Relaxed crystal structures

CuHgSI (Pna21), relaxed in r2SCAN+rVV10:
{"group": "Pna2_1", "cell": {"a": 7.086, "b": 8.377, "c": 6.956}, "sites": [["Cu", "4a", 0.0757, 0.1404, 0], ["Hg", "4a", 0.0267, 0.5385, 0.1153], ["S", "4a", 0.1188, 0.6599, 0.4135], ["I", "4a", 0.0859, 0.1258, 0.385]]}

AgCuHgI4 (I-4), relaxed in r2SCAN+rVV10:
{"group": "I-4", "cell": {"a": 6.248, "c": 12.247}, "sites": [["Hg", "2a", 0, 0, 0], ["Cu", "2c", 0, 0.5, 0.25], ["Ag", "2d", 0, 0.5, 0.75], ["I", "8g", 0.255, 0.2871, 0.1236]]}

KCuHgI4 (I-4), relaxed in r2SCAN+rVV10:
{"group": "I-4", "cell": {"a": 7.681, "c": 8.725}, "sites": [["Hg", "2a", 0, 0, 0], ["Cu", "2c", 0, 0.5, 0.25], ["K", "2d", 0, 0.5, 0.75], ["I", "8g", 0.2011, 0.2985, 0.0924]]}

K2CuHgI5 (Fmm2), relaxed in PBEsol:
{"group": "Fmm2", "cell": {"a": 11.945, "b": 11.229, "c": 11.102}, "sites": [["Hg", "4a", 0, 0, 0], ["Cu", "4a", 0, 0, 0.3447], ["I", "4a", 0, 0, 0.5636], ["I", "8d", 0.2015, 0, 0.8787], ["I", "8c", 0, 0.1741, 0.1998], ["K", "8b", 0.25, 0.25, 0.0635]]}

K2CuHgI5 (Cc), relaxed in r2SCAN+rVV10:
{"group": "Cc", "cell": {"a": 7.263, "b": 16.393, "c": 11.759, "beta": 93.28}, "sites": [["K", "4a", 0, 0.026, 0], ["K", "4a", -0.0418, 0.3583, 0.7543], ["Cu", "4a", -0.0025, 0.2103, 0.4238], ["Hg", "4a", 0.0117, 0.3421, 0.1214], ["I", "4a", 0.0108, 0.4961, 0.0131], ["I", "4a", 0.1241, 0.1727, 0.6277], ["I", "4a", 0.1931, 0.3233, 0.3351], ["I", "4a", 0.1806, 0.2264, -0.0222], ["I", "4a", 0.4532, 0.4032, 0.7711]]}

KCuHg2I6 (C2), relaxed in r2SCAN+rVV10:
{"group": "C2", "cell": {"a": 18.792, "b": 5.913, "c": 7.845, "beta": 107.89}, "sites": [["Cu", "2a", 0, 0, 0], ["K", "2b", 0, 0.2659, 0.5], ["Hg", "4c", 0.1678, 0.5189, 0.0163], ["I", "4c", 0.1111, 0.2137, 0.2146], ["I", "4c", 0.952, 0.7585, 0.2219], ["I", "4c", 0.2856, 0.7666, 0.246]]}

CuHgInI6 (C2), relaxed in r2SCAN+rVV10:
{"group": "C2", "cell": {"a": 14.138, "b": 8.119, "c": 15.203, "beta": 116.35}, "sites": [["Hg", "2a", 0, 0, 0], ["Hg", "2b", 0, 0.577, 0.5], ["Cu", "4c", 0.2515, -0.0872, 0.2827], ["In", "4c", 0.4745, 0.1697, 0.2189], ["I", "4c", 0.1334, 0.1413, 0.1729], ["I", "4c", 0.4678, 0.3866, 0.3533], ["I", "4c", 0.1517, 0.7711, 0.9698], ["I", "4c", 0.699, 0.0064, 0.5389], ["I", "4c", 0.1779, 0.6166, 0.2495], ["I", "4c", 0.4164, 0.8608, 0.2511]]}

CuHgInI6 (C2), relaxed in r2SCAN+rVV10:
{"group": "C2", "cell": {"a": 14.309, "b": 7.995, "c": 15.164, "beta": 115.52}, "sites": [["Cu", "2a", 0, 0, 0], ["Cu", "2b", 0, 0.7114, 0.5], ["Hg", "4c", 0.2355, 0.037, 0.2962], ["In", "4c", 0.4686, 0.2101, 0.2151], ["I", "4c", 0.1118, 0.2076, 0.1353], ["I", "4c", 0.4516, 0.4193, 0.3522], ["I", "4c", 0.1397, 0.8311, 0.9696], ["I", "4c", 0.6547, 0.03, 0.5092], ["I", "4c", 0.1724, 0.6704, 0.2535], ["I", "4c", 0.4046, 0.8965, 0.2346]]}

CuHgInI6 (Cc), relaxed in r2SCAN+rVV10:
{"group": "Cc", "cell": {"a": 8.181, "b": 14.103, "c": 13.993, "beta": 104.04}, "sites": [["Hg", "4a", 0.008, 0.6664, 0.012], ["Cu", "4a", 0.1334, 0.7274, 0.2787], ["In", "4a", 0.8485, 0.5186, 0.7139], ["I", "4a", 0.2962, 0.6582, 0.1585], ["I", "4a", 0.1341, 0.5924, 0.8369], ["I", "4a", 0.7776, 0.8052, 0.9601], ["I", "4a", 0.8585, 0.4653, 0.0205], ["I", "4a", 0.8201, 0.6702, 0.2529], ["I", "4a", 0.5608, 0.5933, 0.7474]]}

CuHgAlI6 (C2), relaxed in r2SCAN+rVV10:
{"group": "C2", "cell": {"a": 13.814, "b": 8.047, "c": 14.894, "beta": 114.76}, "sites": [["Hg", "2a", 0, 0, 0], ["Hg", "2b", 0, 0.5747, 0.5], ["Cu", "4c", 0.2461, -0.0655, 0.2795], ["Al", "4c", 0.4754, 0.1757, 0.2199], ["I", "4c", 0.1329, 0.1626, 0.1663], ["I", "4c", 0.4635, 0.3837, 0.3432], ["I", "4c", 0.1436, 0.7649, 0.9583], ["I", "4c", 0.7032, 0.0155, 0.5384], ["I", "4c", 0.1679, 0.6363, 0.2436], ["I", "4c", 0.4181, 0.8844, 0.2483]]}

CuHgInI6 (C2), relaxed in r2SCAN+rVV10:
{"group": "C2", "cell": {"a": 15.034, "b": 8.087, "c": 15.318, "beta": 119.82}, "sites": [["In", "2a", 0, 0, 0], ["In", "2b", 0, 0.745, 0.5], ["Cu", "4c", 0.2596, -0.0325, 0.2762], ["Hg", "4c", 0.5064, 0.1811, 0.2356], ["I", "4c", 0.1245, 0.1886, 0.1653], ["I", "4c", 0.4754, 0.4539, 0.3461], ["I", "4c", 0.1346, 0.8133, 0.9682], ["I", "4c", 0.6715, 0.0701, 0.5392], ["I", "4c", 0.2026, 0.6664, 0.2735], ["I", "4c", 0.4021, 0.9048, 0.2347]]}

CuHgGaI6 (C2), relaxed in r2SCAN+rVV10:
{"group": "C2", "cell": {"a": 13.832, "b": 8.018, "c": 14.921, "beta": 115.22}, "sites": [["Hg", "2a", 0, 0, 0], ["Hg", "2b", 0, 0.5901, 0.5], ["Cu", "4c", 0.2478, -0.0584, 0.2797], ["Ga", "4c", 0.4756, 0.1824, 0.2202], ["I", "4c", 0.1325, 0.1697, 0.1654], ["I", "4c", 0.4628, 0.3957, 0.342], ["I", "4c", 0.1449, 0.7688, 0.9603], ["I", "4c", 0.7032, 0.0289, 0.5387], ["I", "4c", 0.1696, 0.6437, 0.2456], ["I", "4c", 0.4186, 0.8893, 0.2503]]}
